Relaxed structures from a DFT study of Ga on Se's site in free-standing monolayer 2H-MoSe2

They can include metastable forms and reference structures, such as a clean host or a free molecule. Learned potentials proposed many of the starting structures, and made any amorphous part.

A slab (GaMo36Se71, charge +1), relaxed in HSE06:
108
Lattice="19.6876 0 0 -9.8438 17.05 0 0 0 19" pbc="T T F"
Se 0.001 1.896 7.219
Se 3.276 1.921 7.33
Se 16.413 1.921 7.33
Se -1.659 4.72 7.33
Se 1.66 4.72 7.33
Se -8.228 16.097 7.33
Se 8.23 16.097 7.33
Se 6.561 1.907 7.397
Se 9.845 1.903 7.41
Se 13.128 1.907 7.397
Se 4.929 4.741 7.396
Se 8.206 4.742 7.414
Se 11.483 4.741 7.414
Se 14.76 4.741 7.396
Se -3.289 7.572 7.397
Se 0.001 7.578 7.378
Se 3.291 7.572 7.397
Se 6.568 7.579 7.414
Se 9.845 7.579 7.42
Se 13.121 7.579 7.414
Se -4.928 10.417 7.41
Se -1.644 10.418 7.398
Se 1.645 10.418 7.398
Se 4.929 10.417 7.41
Se 8.206 10.417 7.414
Se 11.483 10.417 7.414
Se -6.572 13.259 7.397
Se -3.285 13.26 7.398
Se 0.001 13.262 7.399
Se 3.286 13.26 7.398
Se 6.574 13.259 7.397
Se 9.845 13.255 7.396
Se -4.923 16.105 7.378
Se -1.64 16.109 7.398
Se 1.642 16.109 7.398
Se 4.924 16.105 7.378
Mo 0.001 0.092 8.922
Mo -1.561 2.798 8.92
Mo 1.563 2.798 8.92
Mo 3.238 0.026 8.986
Mo 6.55 0.009 9.039
Mo 13.139 0.009 9.039
Mo 16.451 0.026 8.986
Mo 4.894 2.845 9.034
Mo 14.795 2.845 9.034
Mo 0.001 5.634 8.986
Mo -3.268 5.659 9.034
Mo 3.27 5.659 9.034
Mo -1.64 8.511 9.039
Mo 1.642 8.511 9.039
Mo 0.001 11.362 9.047
Mo -8.218 14.233 9.034
Mo -4.935 14.217 9.039
Mo -1.645 14.212 9.047
Mo 1.646 14.212 9.047
Mo 4.936 14.217 9.039
Mo 8.22 14.233 9.034
Mo 9.845 0.004 9.052
Mo 8.196 2.845 9.06
Mo 11.493 2.845 9.06
Mo 6.559 5.682 9.062
Mo 9.845 5.684 9.07
Mo 13.13 5.682 9.062
Mo -4.919 8.519 9.06
Mo 4.921 8.519 9.06
Mo 8.204 8.527 9.07
Mo 11.486 8.527 9.07
Mo -6.568 11.374 9.06
Mo -3.283 11.366 9.052
Mo 3.285 11.366 9.052
Mo 6.569 11.374 9.06
Mo 9.845 11.373 9.062
Se 3.172 1.893 10.635
Se 16.517 1.893 10.635
Se -1.583 4.644 10.635
Se 1.584 4.644 10.635
Se -8.256 16.2 10.635
Se 8.257 16.2 10.635
Se 6.533 1.896 10.694
Se 9.845 1.894 10.707
Se 13.156 1.896 10.694
Se 4.904 4.726 10.697
Se 8.198 4.733 10.716
Se 11.491 4.733 10.716
Se 14.785 4.726 10.697
Se 0.001 7.529 10.665
Se -3.266 7.553 10.694
Se 3.267 7.553 10.694
Se 6.557 7.576 10.717
Se 9.845 7.579 10.722
Se 13.132 7.576 10.716
Se -4.92 10.422 10.707
Se -1.638 10.408 10.695
Se 1.64 10.408 10.695
Se 4.922 10.422 10.707
Se 8.204 10.428 10.716
Se 11.486 10.428 10.716
Se -6.577 13.289 10.694
Se -3.291 13.271 10.694
Se 0.001 13.262 10.694
Se 3.292 13.271 10.695
Se 6.579 13.289 10.694
Se 9.845 13.284 10.697
Se -4.965 16.129 10.664
Se -1.652 16.109 10.694
Se 1.654 16.109 10.694
Se 4.967 16.129 10.664
Ga 0.005 1.942 11.781

A slab (GaMo36Se71, net moment 1 μB), relaxed in HSE06:
108
Lattice="19.6876 0 0 -9.8438 17.05 0 0 0 19" pbc="T T F"
Se 0 1.912 7.367
Se 3.309 1.897 7.431
Se 16.378 1.897 7.431
Se 6.573 1.896 7.506
Se 9.844 1.895 7.519
Se 13.115 1.896 7.506
Se -1.65 4.739 7.453
Se 1.65 4.739 7.453
Se 4.93 4.74 7.507
Se 8.207 4.739 7.524
Se 11.481 4.739 7.524
Se 14.758 4.74 7.507
Se -3.287 7.576 7.516
Se 0 7.575 7.506
Se 3.287 7.576 7.516
Se 6.566 7.581 7.53
Se 9.844 7.582 7.535
Se 13.121 7.581 7.53
Se -4.928 10.418 7.531
Se -1.643 10.415 7.522
Se 1.643 10.415 7.522
Se 4.928 10.418 7.531
Se 8.206 10.422 7.535
Se 11.482 10.422 7.535
Se -6.573 13.261 7.52
Se -3.282 13.254 7.518
Se 0 13.254 7.52
Se 3.282 13.254 7.518
Se 6.572 13.261 7.52
Se 9.844 13.263 7.521
Se -8.224 16.105 7.463
Se -4.915 16.094 7.496
Se -1.637 16.098 7.512
Se 1.637 16.098 7.512
Se 4.915 16.094 7.496
Se 8.223 16.105 7.463
Mo 1.635 2.781 9.031
Mo 18.052 2.782 9.031
Mo 3.261 0.017 9.11
Mo 16.426 0.017 9.111
Mo 0 0.102 9.059
Mo 4.91 2.834 9.14
Mo 14.777 2.834 9.14
Mo 0 5.649 9.122
Mo 3.275 5.663 9.145
Mo 16.412 5.663 9.145
Mo 6.559 0.001 9.153
Mo 13.128 0.001 9.153
Mo 8.201 2.84 9.168
Mo 11.487 2.84 9.168
Mo 6.562 5.68 9.172
Mo 9.844 5.683 9.18
Mo 13.126 5.68 9.172
Mo -4.92 8.52 9.177
Mo -1.64 8.512 9.163
Mo 1.64 8.512 9.163
Mo 4.92 8.52 9.177
Mo 8.203 8.528 9.185
Mo 11.484 8.528 9.185
Mo -6.567 11.375 9.18
Mo -3.282 11.364 9.174
Mo 0 11.36 9.171
Mo 3.282 11.364 9.174
Mo 6.567 11.375 9.18
Mo 9.844 11.377 9.183
Mo -8.216 14.236 9.158
Mo -4.928 14.212 9.16
Mo -1.643 14.206 9.166
Mo 1.643 14.206 9.166
Mo 4.928 14.212 9.16
Mo 8.216 14.236 9.158
Mo 0 17.048 9.165
Se 3.217 1.883 10.767
Se 6.542 1.892 10.804
Se 9.844 1.89 10.817
Se 13.145 1.892 10.804
Se 16.471 1.883 10.767
Se -1.606 4.638 10.75
Se 1.605 4.638 10.75
Se 4.907 4.719 10.802
Se 8.199 4.73 10.825
Se 11.489 4.73 10.825
Se 14.781 4.719 10.802
Se -3.27 7.549 10.812
Se 0 7.535 10.795
Se 3.27 7.549 10.812
Se 6.557 7.571 10.829
Se 9.844 7.576 10.834
Se 13.13 7.571 10.829
Se -4.922 10.419 10.826
Se -1.639 10.406 10.819
Se 1.639 10.406 10.819
Se 4.921 10.419 10.826
Se 8.203 10.428 10.834
Se 11.485 10.428 10.834
Se -6.575 13.289 10.815
Se -3.288 13.266 10.816
Se 0 13.259 10.816
Se 3.287 13.266 10.816
Se 6.575 13.289 10.815
Se 9.844 13.29 10.818
Se -4.949 16.121 10.785
Se -1.649 16.105 10.811
Se 1.648 16.105 10.811
Se 4.949 16.121 10.785
Se -8.243 16.202 10.762
Se 8.243 16.202 10.762
Ga 0 1.973 11.633

A slab (GaMo36Se71, charge -1), relaxed in HSE06:
108
Lattice="19.6876 0 0 -9.8438 17.05 0 0 0 19" pbc="T T F"
Se 3.329 1.877 7.83
Se 16.359 1.877 7.831
Se -1.649 4.786 7.831
Se 1.65 4.787 7.83
Se -8.164 16.07 7.83
Se 8.164 16.07 7.83
Se 6.58 1.889 7.861
Se 9.844 1.891 7.869
Se 13.109 1.889 7.862
Se 4.924 4.737 7.871
Se 8.205 4.734 7.869
Se 11.483 4.735 7.869
Se 14.764 4.737 7.871
Se -3.284 7.594 7.862
Se 0 7.588 7.869
Se 3.285 7.595 7.861
Se 6.563 7.58 7.869
Se 9.844 7.577 7.871
Se 13.126 7.58 7.869
Se -4.918 10.421 7.87
Se -1.639 10.425 7.866
Se 1.64 10.425 7.866
Se 4.919 10.421 7.869
Se 8.202 10.418 7.869
Se 11.487 10.418 7.869
Se -6.549 13.249 7.861
Se 6.55 13.249 7.861
Se -3.275 13.259 7.866
Se 0 13.261 7.869
Se 3.276 13.259 7.866
Se 9.844 13.259 7.871
Se -4.913 16.097 7.868
Se -1.636 16.098 7.866
Se 1.637 16.098 7.866
Se 4.914 16.097 7.869
Se 0.001 1.894 7.955
Mo 4.942 2.826 9.507
Mo 8.208 2.839 9.519
Mo 11.481 2.839 9.519
Mo 14.747 2.826 9.508
Mo 1.754 2.907 9.47
Mo 17.935 2.906 9.47
Mo -3.277 5.707 9.508
Mo 0.001 5.689 9.508
Mo 3.278 5.707 9.507
Mo 6.567 5.685 9.516
Mo 9.844 5.682 9.519
Mo 13.122 5.685 9.516
Mo -4.921 8.529 9.519
Mo -1.644 8.536 9.516
Mo 1.645 8.536 9.516
Mo 4.922 8.529 9.519
Mo 8.203 8.525 9.519
Mo 11.486 8.525 9.519
Mo -6.558 11.364 9.519
Mo -3.277 11.369 9.519
Mo 0.001 11.368 9.518
Mo 3.278 11.369 9.519
Mo 6.559 11.364 9.519
Mo 9.844 11.362 9.516
Mo -8.18 14.199 9.507
Mo -4.914 14.199 9.516
Mo -1.638 14.207 9.518
Mo 1.639 14.207 9.519
Mo 4.915 14.199 9.516
Mo 8.181 14.199 9.507
Mo 9.845 16.919 9.47
Mo -6.557 17.047 9.508
Mo -3.269 17.048 9.516
Mo 0 17.045 9.519
Mo 3.27 17.048 9.516
Mo 6.558 17.047 9.508
Ga 0.001 1.894 10.911
Se 3.289 1.893 11.165
Se 6.569 1.889 11.169
Se 9.844 1.891 11.169
Se 13.119 1.889 11.169
Se 16.399 1.893 11.165
Se -1.643 4.743 11.165
Se 1.644 4.743 11.165
Se 4.919 4.734 11.151
Se 8.203 4.735 11.167
Se 11.486 4.735 11.167
Se 14.77 4.734 11.151
Se -3.28 7.585 11.169
Se 0.001 7.58 11.157
Se 3.281 7.585 11.169
Se 6.562 7.577 11.167
Se 9.844 7.577 11.167
Se 13.127 7.577 11.167
Se -4.918 10.421 11.169
Se -1.639 10.422 11.17
Se 1.64 10.422 11.17
Se 4.92 10.421 11.169
Se 8.203 10.42 11.167
Se 11.485 10.421 11.167
Se -6.555 13.258 11.169
Se -3.277 13.261 11.17
Se 0 13.261 11.168
Se 3.278 13.261 11.17
Se 6.556 13.258 11.169
Se 9.844 13.265 11.151
Se -8.198 16.097 11.165
Se -4.919 16.101 11.157
Se -1.638 16.1 11.17
Se 1.639 16.1 11.17
Se 4.92 16.101 11.157
Se 8.199 16.096 11.165

A slab (GaMo36Se71, charge -2, net moment 1 μB), relaxed in HSE06:
108
Lattice="19.6876 0 0 -9.8438 17.05 0 0 0 19" pbc="T T F"
Se 0 1.894 7.842
Se 3.314 1.873 7.816
Se 16.375 1.873 7.817
Se -1.638 4.774 7.817
Se 1.639 4.774 7.816
Se -8.168 16.085 7.816
Se 8.169 16.085 7.817
Se 6.574 1.887 7.858
Se 9.845 1.89 7.871
Se 13.115 1.887 7.859
Se 4.921 4.735 7.857
Se 8.204 4.733 7.869
Se 11.485 4.733 7.87
Se 14.768 4.735 7.858
Se -3.28 7.591 7.859
Se 0.001 7.595 7.855
Se 3.281 7.591 7.858
Se 6.561 7.579 7.869
Se 9.845 7.578 7.874
Se 13.128 7.579 7.87
Se -4.917 10.421 7.871
Se -1.638 10.428 7.867
Se 1.639 10.428 7.867
Se 4.919 10.422 7.87
Se 8.201 10.42 7.869
Se 11.488 10.42 7.869
Se -6.55 13.255 7.858
Se -3.272 13.258 7.867
Se 0.001 13.261 7.871
Se 3.274 13.259 7.867
Se 6.551 13.255 7.859
Se 9.844 13.263 7.858
Se -4.906 16.094 7.854
Se -1.633 16.097 7.867
Se 1.635 16.097 7.867
Se 4.907 16.094 7.855
Mo 1.68 2.864 9.431
Mo 18.009 2.864 9.431
Mo 9.845 17.005 9.431
Mo 4.927 2.829 9.493
Mo 8.204 2.836 9.517
Mo 11.485 2.836 9.517
Mo 14.763 2.829 9.494
Mo -3.271 5.693 9.494
Mo 0.001 5.696 9.488
Mo 3.273 5.693 9.493
Mo 6.561 5.682 9.512
Mo 9.845 5.68 9.519
Mo 13.128 5.682 9.512
Mo -4.917 8.527 9.517
Mo -1.639 8.535 9.511
Mo 1.64 8.535 9.51
Mo 4.918 8.527 9.517
Mo 8.201 8.526 9.519
Mo 11.488 8.526 9.519
Mo -6.557 11.369 9.517
Mo -3.276 11.369 9.52
Mo 0.001 11.37 9.52
Mo 3.277 11.369 9.52
Mo 6.559 11.369 9.517
Mo 9.844 11.369 9.512
Mo -8.189 14.211 9.493
Mo -4.912 14.204 9.51
Mo -1.637 14.206 9.52
Mo 1.638 14.206 9.521
Mo 4.913 14.204 9.511
Mo 8.191 14.211 9.493
Mo -6.551 17.044 9.488
Mo -3.272 17.044 9.51
Mo 0.001 17.044 9.52
Mo 3.274 17.044 9.511
Mo 6.552 17.044 9.489
Se 3.243 1.893 11.132
Se 16.446 1.893 11.133
Se -1.62 4.703 11.133
Se 1.622 4.703 11.133
Se 4.903 4.725 11.141
Se 14.786 4.725 11.142
Se 9.845 13.283 11.142
Se -8.221 16.136 11.133
Se 8.223 16.136 11.133
Ga 0.001 1.894 11.184
Se 6.551 1.89 11.158
Se 9.844 1.891 11.167
Se 13.138 1.89 11.159
Se 8.197 4.733 11.164
Se 11.491 4.733 11.164
Se -3.27 7.569 11.159
Se 0.001 7.571 11.151
Se 3.272 7.569 11.158
Se 6.557 7.574 11.164
Se 9.844 7.578 11.166
Se 13.132 7.574 11.164
Se -4.919 10.421 11.167
Se -1.638 10.418 11.168
Se 1.64 10.418 11.168
Se 4.92 10.421 11.167
Se 8.204 10.426 11.164
Se 11.485 10.427 11.164
Se -6.564 13.274 11.159
Se -3.281 13.263 11.168
Se 0.001 13.261 11.171
Se 3.282 13.263 11.169
Se 6.566 13.274 11.159
Se -4.927 16.106 11.15
Se -1.642 16.102 11.168
Se 1.643 16.102 11.169
Se 4.929 16.106 11.151

A slab (GaMo36Se71, charge +1), relaxed in rev-vdW-DF2:
108
Lattice="19.8217 0 0 -9.9108 17.1661 0 0 0 19" pbc="T T F"
Se 0 1.907 7.223
Se 3.3 1.931 7.343
Se 16.522 1.931 7.343
Se -1.67 4.753 7.343
Se 1.671 4.753 7.343
Se -8.281 16.204 7.343
Se 8.282 16.204 7.343
Se 6.607 1.918 7.412
Se 9.911 1.914 7.426
Se 13.215 1.918 7.412
Se 4.962 4.772 7.41
Se 8.262 4.772 7.43
Se 11.56 4.772 7.43
Se 14.86 4.772 7.41
Se -3.312 7.624 7.412
Se 0 7.628 7.395
Se 3.313 7.624 7.412
Se 6.612 7.63 7.43
Se 9.911 7.629 7.435
Se 13.21 7.63 7.43
Se -4.961 10.487 7.426
Se -1.655 10.488 7.416
Se 1.656 10.488 7.416
Se 4.962 10.487 7.426
Se 8.261 10.487 7.43
Se 11.561 10.487 7.43
Se -6.616 13.347 7.412
Se -3.307 13.349 7.416
Se 3.308 13.349 7.416
Se 6.617 13.347 7.412
Se 9.911 13.344 7.41
Se 0 13.352 7.418
Se -4.956 16.213 7.395
Se -1.652 16.217 7.416
Se 1.652 16.217 7.416
Se 4.957 16.213 7.395
Mo 3.259 0.026 9.023
Mo 16.563 0.026 9.023
Mo 0 0.094 8.954
Mo -1.57 2.814 8.954
Mo 1.571 2.814 8.955
Mo 0 5.671 9.023
Mo 6.594 0.009 9.079
Mo 9.911 0.004 9.092
Mo 13.228 0.009 9.079
Mo 4.928 2.861 9.07
Mo 8.252 2.863 9.099
Mo 11.57 2.863 9.099
Mo 14.894 2.862 9.07
Mo -3.29 5.698 9.07
Mo 3.29 5.698 9.071
Mo 6.603 5.72 9.1
Mo 9.911 5.722 9.108
Mo 13.219 5.72 9.099
Mo -1.652 8.567 9.079
Mo 1.653 8.567 9.079
Mo 4.954 8.576 9.099
Mo 8.259 8.583 9.108
Mo 11.563 8.583 9.108
Mo 14.868 8.576 9.099
Mo -3.306 11.442 9.092
Mo 0 11.438 9.087
Mo 3.307 11.442 9.092
Mo 6.613 11.45 9.099
Mo 9.911 11.449 9.099
Mo 13.209 11.45 9.099
Mo -8.273 14.329 9.07
Mo -4.969 14.313 9.079
Mo -1.657 14.308 9.087
Mo 1.657 14.308 9.087
Mo 4.97 14.313 9.079
Mo 8.274 14.329 9.07
Se 3.193 1.907 10.693
Se 16.629 1.907 10.693
Se -1.596 4.673 10.693
Se 1.597 4.673 10.693
Se 0 7.576 10.726
Se -5.001 16.239 10.726
Se 5.002 16.239 10.726
Se -8.314 16.308 10.693
Se 8.314 16.308 10.693
Se 6.576 1.908 10.755
Se 9.911 1.907 10.769
Se 13.246 1.908 10.755
Se 4.936 4.757 10.755
Se 8.253 4.765 10.777
Se 11.569 4.765 10.777
Se 14.886 4.757 10.755
Se -3.289 7.602 10.755
Se 3.289 7.602 10.755
Se 6.601 7.626 10.777
Se 9.911 7.63 10.783
Se 13.221 7.626 10.777
Se -4.955 10.491 10.769
Se -1.65 10.476 10.757
Se 1.65 10.476 10.757
Se 4.955 10.491 10.769
Se 8.259 10.498 10.777
Se 11.563 10.498 10.777
Se -6.623 13.378 10.755
Se -3.315 13.36 10.757
Se 0 13.352 10.758
Se 3.315 13.36 10.757
Se 6.624 13.378 10.755
Se 9.911 13.374 10.755
Se -1.665 16.218 10.757
Se 1.665 16.218 10.757
Ga -0.009 1.902 11.777

A slab (GaMo36Se71, net moment 3 μB), relaxed in rev-vdW-DF2:
108
Lattice="19.8217 0 0 -9.9108 17.1661 0 0 0 19" pbc="T T F"
Se 0 1.907 7.675
Se 3.316 1.909 7.685
Se 6.611 1.909 7.728
Se 9.911 1.909 7.736
Se 13.211 1.909 7.727
Se 16.506 1.909 7.684
Se -1.659 4.778 7.684
Se 1.66 4.778 7.684
Se 4.957 4.769 7.728
Se 8.26 4.769 7.735
Se 11.562 4.769 7.735
Se 14.865 4.769 7.727
Se -3.307 7.632 7.727
Se 0 7.629 7.726
Se 3.307 7.631 7.727
Se 6.608 7.63 7.735
Se 9.911 7.629 7.738
Se 13.214 7.63 7.735
Se -4.957 10.49 7.735
Se -1.653 10.491 7.731
Se 1.652 10.491 7.731
Se 4.956 10.49 7.735
Se 8.259 10.489 7.735
Se 11.563 10.49 7.735
Se -6.607 13.348 7.728
Se 6.607 13.347 7.727
Se -3.304 13.351 7.731
Se 0 13.351 7.733
Se 3.303 13.35 7.73
Se 9.911 13.35 7.728
Se -8.254 16.201 7.685
Se -4.956 16.213 7.727
Se -1.651 16.213 7.731
Se 1.651 16.213 7.73
Se 4.956 16.213 7.726
Se 8.255 16.201 7.684
Mo -0.001 0.005 9.328
Mo -1.647 2.859 9.328
Mo 1.648 2.859 9.328
Mo 3.281 0.014 9.378
Mo 6.605 0.003 9.4
Mo 9.911 -0.001 9.405
Mo 13.216 0.003 9.399
Mo 16.541 0.013 9.376
Mo 4.946 2.856 9.391
Mo 8.256 2.861 9.407
Mo 11.566 2.861 9.406
Mo 14.876 2.855 9.39
Mo -3.294 5.717 9.39
Mo 0 5.696 9.377
Mo 3.294 5.717 9.391
Mo 6.606 5.721 9.405
Mo 9.911 5.721 9.409
Mo 13.216 5.721 9.405
Mo -4.954 8.58 9.406
Mo -1.653 8.58 9.399
Mo 1.653 8.58 9.399
Mo 4.954 8.58 9.407
Mo 8.258 8.584 9.41
Mo 11.563 8.583 9.409
Mo -6.609 11.447 9.407
Mo -3.303 11.444 9.405
Mo 0 11.442 9.404
Mo 3.303 11.444 9.405
Mo 6.609 11.447 9.406
Mo 9.911 11.446 9.405
Mo -8.259 14.316 9.391
Mo -4.959 14.305 9.4
Mo -1.654 14.306 9.404
Mo 1.653 14.306 9.404
Mo 4.959 14.305 9.399
Mo 8.259 14.316 9.39
Se 3.259 1.908 11.052
Se 6.594 1.907 11.073
Se 9.911 1.907 11.078
Se 13.228 1.907 11.072
Se 16.562 1.907 11.051
Se -1.63 4.73 11.051
Se 1.629 4.73 11.051
Se 4.945 4.763 11.066
Se 8.256 4.767 11.08
Se 11.566 4.767 11.08
Se 14.877 4.762 11.065
Se -3.297 7.618 11.072
Se 0 7.607 11.057
Se 3.297 7.618 11.072
Se 6.604 7.627 11.08
Se 9.911 7.629 11.082
Se 13.217 7.627 11.08
Se -4.955 10.49 11.078
Se -1.651 10.485 11.075
Se 1.651 10.485 11.075
Se 4.955 10.491 11.078
Se 8.259 10.494 11.08
Se 11.562 10.494 11.08
Se -6.614 13.363 11.073
Se -3.308 13.355 11.076
Se 0 13.351 11.075
Se 3.308 13.355 11.075
Se 6.614 13.363 11.072
Se 9.911 13.364 11.066
Se -4.975 16.224 11.058
Se -1.656 16.214 11.076
Se 1.657 16.214 11.075
Se 4.975 16.224 11.057
Se -8.282 16.251 11.052
Se 8.281 16.251 11.051
Ga 0 1.908 11.325

A slab (GaMo36Se71, charge -1), relaxed in rev-vdW-DF2:
108
Lattice="19.8217 0 0 -9.9108 17.1661 0 0 0 19" pbc="T T F"
Se 3.346 1.89 7.811
Se 6.623 1.902 7.837
Se 9.911 1.904 7.844
Se 13.199 1.902 7.836
Se 16.476 1.89 7.81
Se -1.658 4.814 7.81
Se 1.658 4.814 7.81
Se 4.956 4.768 7.845
Se 8.26 4.767 7.844
Se 11.562 4.767 7.844
Se 14.866 4.769 7.845
Se -3.307 7.646 7.836
Se 0 7.642 7.842
Se 3.307 7.645 7.836
Se 6.607 7.631 7.844
Se 9.911 7.629 7.846
Se 13.215 7.631 7.844
Se -4.952 10.492 7.844
Se -1.651 10.497 7.841
Se 1.651 10.497 7.841
Se 4.952 10.492 7.844
Se 8.257 10.49 7.843
Se 11.564 10.49 7.844
Se -6.595 13.341 7.837
Se -3.298 13.349 7.841
Se 3.297 13.349 7.841
Se 6.595 13.341 7.836
Se 0 13.351 7.843
Se 9.911 13.351 7.845
Se -8.223 16.184 7.811
Se -4.945 16.207 7.843
Se -1.647 16.208 7.841
Se 1.647 16.208 7.841
Se 4.945 16.206 7.842
Se 8.223 16.184 7.81
Se 0 1.907 7.939
Mo 4.973 2.845 9.506
Mo 14.849 2.845 9.505
Mo 1.762 2.925 9.477
Mo 8.262 2.858 9.516
Mo 11.559 2.858 9.516
Mo 18.06 2.925 9.476
Mo -3.299 5.745 9.505
Mo 0 5.733 9.508
Mo 3.299 5.745 9.505
Mo 6.61 5.724 9.513
Mo 9.911 5.72 9.516
Mo 13.212 5.724 9.513
Mo -4.955 8.587 9.516
Mo -1.656 8.595 9.513
Mo 1.656 8.595 9.513
Mo 4.954 8.587 9.516
Mo 8.257 8.584 9.516
Mo 11.564 8.584 9.516
Mo -6.603 11.443 9.516
Mo -3.299 11.447 9.516
Mo 0 11.447 9.516
Mo 3.299 11.447 9.516
Mo 6.603 11.443 9.516
Mo 9.911 11.441 9.513
Mo -8.236 14.298 9.505
Mo -4.947 14.296 9.514
Mo -1.65 14.304 9.516
Mo 1.65 14.304 9.516
Mo 4.947 14.296 9.513
Mo 8.236 14.298 9.505
Mo 9.911 17.038 9.477
Mo -6.598 17.161 9.508
Mo -3.291 17.163 9.514
Mo 0 17.161 9.516
Mo 3.291 17.163 9.513
Mo 6.598 17.161 9.508
Ga 0 1.907 10.942
Se 3.312 1.903 11.188
Se 6.613 1.903 11.189
Se 9.911 1.904 11.188
Se 13.209 1.902 11.188
Se 16.51 1.903 11.187
Se -1.652 4.778 11.187
Se 1.652 4.779 11.187
Se 4.951 4.766 11.171
Se 8.258 4.767 11.187
Se 11.564 4.767 11.187
Se 14.871 4.766 11.171
Se -3.302 7.637 11.188
Se 0 7.637 11.179
Se 3.302 7.637 11.188
Se 6.606 7.629 11.187
Se 9.911 7.629 11.186
Se 13.216 7.629 11.187
Se -4.952 10.492 11.188
Se -1.65 10.494 11.19
Se 1.65 10.494 11.19
Se 4.952 10.492 11.188
Se 8.259 10.492 11.187
Se 11.563 10.492 11.187
Se -6.6 13.349 11.189
Se 6.6 13.349 11.188
Se -3.299 13.351 11.19
Se 0 13.351 11.188
Se 3.3 13.351 11.19
Se 9.911 13.357 11.171
Se -8.251 16.207 11.187
Se -4.949 16.209 11.179
Se -1.649 16.209 11.19
Se 1.649 16.209 11.19
Se 4.949 16.209 11.178
Se 8.25 16.207 11.187

A slab (GaMo36Se71, charge -2, net moment 1 μB), relaxed in rev-vdW-DF2:
108
Lattice="19.8217 0 0 -9.9108 17.1661 0 0 0 19" pbc="T T F"
Se 0 1.907 7.821
Se 3.328 1.889 7.794
Se 6.615 1.9 7.827
Se 9.911 1.903 7.837
Se 13.207 1.9 7.827
Se 16.494 1.889 7.794
Se -1.648 4.799 7.794
Se 1.648 4.799 7.794
Se 4.951 4.766 7.827
Se 8.258 4.765 7.838
Se 11.564 4.765 7.838
Se 14.871 4.766 7.827
Se -3.301 7.639 7.827
Se 0 7.646 7.82
Se 3.301 7.639 7.827
Se 6.604 7.63 7.838
Se 9.911 7.629 7.841
Se 13.218 7.63 7.838
Se -4.952 10.493 7.837
Se -1.65 10.498 7.832
Se 1.65 10.498 7.832
Se 4.952 10.493 7.837
Se 8.257 10.493 7.838
Se 11.565 10.493 7.838
Se -6.597 13.348 7.827
Se -3.296 13.349 7.832
Se 3.296 13.349 7.832
Se 6.597 13.348 7.827
Se 0 13.351 7.834
Se 9.911 13.356 7.827
Se -8.23 16.2 7.794
Se -4.941 16.204 7.82
Se -1.646 16.207 7.832
Se 1.646 16.207 7.832
Se 4.941 16.204 7.82
Se 8.231 16.2 7.794
Mo 1.683 2.879 9.437
Mo 18.139 2.879 9.437
Mo 9.911 17.13 9.437
Mo 4.957 2.848 9.487
Mo 14.864 2.848 9.487
Mo 8.259 2.854 9.507
Mo 11.563 2.854 9.507
Mo -3.293 5.73 9.487
Mo 0 5.738 9.484
Mo 3.293 5.73 9.487
Mo 6.603 5.719 9.503
Mo 9.911 5.719 9.509
Mo 13.219 5.719 9.503
Mo -4.95 8.586 9.507
Mo -1.649 8.594 9.5
Mo 1.649 8.594 9.5
Mo 4.95 8.586 9.507
Mo 8.256 8.585 9.509
Mo 11.566 8.585 9.509
Mo -6.602 11.448 9.507
Mo -3.298 11.447 9.507
Mo 0 11.448 9.507
Mo 3.298 11.447 9.507
Mo 6.602 11.448 9.507
Mo 9.911 11.449 9.503
Mo -8.247 14.31 9.487
Mo -4.945 14.302 9.5
Mo -1.648 14.303 9.507
Mo 1.648 14.303 9.507
Mo 4.945 14.302 9.5
Mo 8.247 14.31 9.487
Mo -6.593 17.158 9.484
Mo -3.296 17.158 9.5
Mo 0 17.16 9.507
Mo 3.296 17.158 9.5
Mo 6.593 17.158 9.484
Ga 0 1.907 11.206
Se 3.266 1.903 11.153
Se 6.596 1.901 11.172
Se 9.911 1.903 11.178
Se 13.226 1.901 11.172
Se 16.555 1.903 11.153
Se -1.629 4.738 11.153
Se 1.629 4.738 11.153
Se 4.936 4.757 11.158
Se 8.252 4.764 11.176
Se 11.569 4.764 11.176
Se 14.886 4.757 11.158
Se -3.292 7.623 11.172
Se 0 7.627 11.167
Se 3.292 7.623 11.172
Se 6.6 7.626 11.176
Se 9.911 7.629 11.178
Se 13.222 7.626 11.176
Se -4.952 10.493 11.178
Se -1.65 10.491 11.179
Se 1.65 10.491 11.179
Se 4.952 10.493 11.178
Se 8.259 10.498 11.176
Se 11.563 10.498 11.176
Se -6.607 13.365 11.172
Se -3.302 13.353 11.179
Se 0 13.351 11.181
Se 3.302 13.353 11.179
Se 6.607 13.365 11.172
Se 9.911 13.374 11.158
Se -8.274 16.247 11.153
Se -4.958 16.214 11.167
Se -1.652 16.21 11.179
Se 1.652 16.21 11.179
Se 4.958 16.214 11.167
Se 8.274 16.247 11.153
